Relaxed structures: SrSnO3/BiSc0.25In0.75O3 on BiSc0.25In0.75O3(001)

Each layer is strained to the substrate's lattice, and an alloy is one ordered cell. In a superlattice, the layers' middles were held while the interfaces relaxed.

Bulk SrSnO3, strained in its (001) plane, started from a⁻a⁻c⁺ tilts (SrSnO3), relaxed in r2SCAN:
{"group": "Pnma", "cell": {"a": 5.768, "b": 8.04, "c": 5.768}, "sites": [["O", "4c", 0.0143, 0.25, 0.0698], ["O", "8d", 0.2208, 0.0364, 0.7205], ["Sn", "4a", 0, 0, 0], ["Sr", "4c", 0.026, 0.75, 0.4945]]}

Bulk SrSnO3, strained in its (001) plane, started from a⁻a⁻c⁻ tilts (SrSnO3), relaxed in r2SCAN:
{"group": "C2/c", "cell": {"a": 9.884, "b": 5.768, "c": 5.768, "beta": 125.7}, "sites": [["O", "4e", 0, 0.1765, 0.25], ["O", "8f", 0.2101, 0.4999, 0.21], ["Sn", "4d", 0.25, 0.25, 0.5], ["Sr", "4e", 0, 0.2574, 0.75]]}

A superlattice of the two layers (11 Bi, 8 In, 72 O, 3 Sc, 13 Sn and 13 Sr atoms), relaxed in r2SCAN:
120
Lattice="5.768 0 0 0 5.768 0 -0.0572 -0.0179 48.5305" pbc="T T T"
Sn 2.839 2.895 0.036
In 0.03 5.765 0.015
O 3.956 1.191 0.48
O 4.613 3.968 0.455
Bi 5.737 2.635 2.017
Bi 2.884 5.545 2.033
O 0.681 0.229 2.076
O 2.25 3.075 2.064
O 3.93 1.125 3.596
O 4.682 3.944 3.609
Sc 2.918 2.88 4.08
In 5.739 5.758 4.091
O 1.082 1.811 4.537
O 1.873 4.673 4.494
Bi 2.806 0.209 6.074
O 3.594 2.664 6.084
Bi 0.031 3.083 6.087
O 5.001 5.546 6.112
O 1.821 4.679 7.64
O 1.001 1.812 7.668
In 2.863 2.877 8.145
In 5.747 5.761 8.145
O 4.726 3.943 8.622
O 3.905 1.076 8.65
O 0.719 0.211 10.188
Bi 5.705 2.665 10.188
O 2.143 3.085 10.214
Bi 2.913 5.543 10.211
O 4.656 3.944 11.743
O 3.87 1.092 11.767
Sc 2.853 2.874 12.218
In 5.737 5.758 12.218
O 1.05 1.805 12.692
O 1.836 4.656 12.668
Bi 2.792 0.205 14.224
O 3.563 2.664 14.221
Bi 0 3.084 14.247
O 4.987 5.538 14.247
O 0.963 1.815 15.82
O 1.791 4.673 15.779
In 2.845 2.88 16.292
In 5.717 5.754 16.285
O 3.845 1.048 16.775
O 4.677 3.963 16.832
O 0.691 0.223 18.311
O 2.132 3.077 18.347
Bi 2.89 5.558 18.328
Bi 5.729 2.662 18.396
O 3.829 1.045 19.936
O 4.648 3.884 20.053
In 5.703 0.007 20.358
Sc 2.8 2.851 20.401
O 1.048 1.757 20.75
O 1.556 4.446 20.885
Bi 0.064 3.212 22.24
Sr 2.761 0.181 22.426
O 3.337 2.739 22.407
O 5.205 5.513 22.443
O 1.207 1.58 24.046
O 1.498 4.42 24.053
Sn 5.672 -0.01 24.419
Sn 2.851 2.861 24.4
O 4.082 1.25 24.768
O 4.382 4.18 24.813
O 0.37 0.073 26.414
Sr 5.672 2.719 26.412
O 2.394 2.937 26.412
Sr 2.86 5.591 26.454
O 4.105 1.257 28.143
O 4.437 4.14 28.14
Sn 2.823 2.861 28.423
Sn 5.715 5.749 28.427
O 1.221 1.583 28.732
O 1.554 4.472 28.723
Sr 2.797 0.129 30.44
O 3.228 2.785 30.438
Sr -0.027 3.014 30.436
O 5.309 5.665 30.44
O 1.215 1.592 32.157
O 1.555 4.476 32.157
Sn 2.827 2.866 32.45
Sn 5.711 5.75 32.45
O 4.099 1.256 32.742
O 4.439 4.14 32.742
O 0.345 0.065 34.46
Sr 5.679 2.716 34.46
O 2.424 2.949 34.46
Sr 2.858 5.6 34.46
O 4.099 1.256 36.177
O 4.439 4.14 36.177
Sn 2.827 2.866 36.47
Sn 5.711 5.75 36.47
O 1.215 1.592 36.762
O 1.555 4.476 36.762
Sr 2.795 0.132 38.48
O 3.229 2.784 38.48
Sr -0.026 3.016 38.48
O 5.308 5.668 38.48
O 1.213 1.593 40.2
O 1.553 4.478 40.2
Sn 2.825 2.867 40.49
Sn 5.709 5.751 40.489
O 4.098 1.259 40.783
O 4.436 4.143 40.782
O 0.343 0.067 42.503
Sr 5.676 2.718 42.491
O 2.417 2.951 42.5
Sr 2.855 5.602 42.493
O 4.095 1.268 44.208
O 4.432 4.141 44.2
Sn 5.703 -0.011 44.511
Sn 2.827 2.874 44.513
O 1.214 1.6 44.808
O 1.559 4.48 44.808
Sr 2.803 0.173 46.478
Sr -0.041 3.057 46.475
O 5.276 5.632 46.496
O 3.246 2.754 46.55
O 1.066 1.814 48.284
O 1.802 4.639 48.303
